Relaxed crystal structures

La4Ni2InB6 (R-3m), relaxed in r2SCAN:
{"group": "R-3m", "cell": {"a": 5.408, "c": 24.449}, "sites": [["La", "6c", 0, 0, 0.2549], ["La", "6c", 0, 0, 0.4107], ["Ni", "6c", 0, 0, 0.1218], ["In", "3a", 0, 0, 0], ["B", "18g", 0.3302, 0, 0.5]]}

Lu2Ni5B4 (C2/m), relaxed in r2SCAN:
{"group": "C2/m", "cell": {"a": 9.748, "b": 4.891, "c": 6.642, "beta": 127.7}, "sites": [["Lu", "4i", 0.2797, 0, 0.8478], ["Ni", "2a", 0, 0, 0], ["Ni", "8j", 0.0648, 0.2507, 0.3635], ["B", "4i", 0.2229, 0, 0.3511], ["B", "4i", 0.3921, 0, 0.3459]]}

Y2Ni3B6 (Cmmm), relaxed in r2SCAN:
{"group": "Cmmm", "cell": {"a": 7.707, "b": 8.642, "c": 3.46}, "sites": [["Y", "4i", 0, 0.2245, 0], ["Ni", "2c", 0.5, 0, 0.5], ["Ni", "4g", 0.2738, 0, 0], ["B", "4h", 0.1134, 0, 0.5], ["B", "8q", 0.2345, 0.351, 0.5]]}
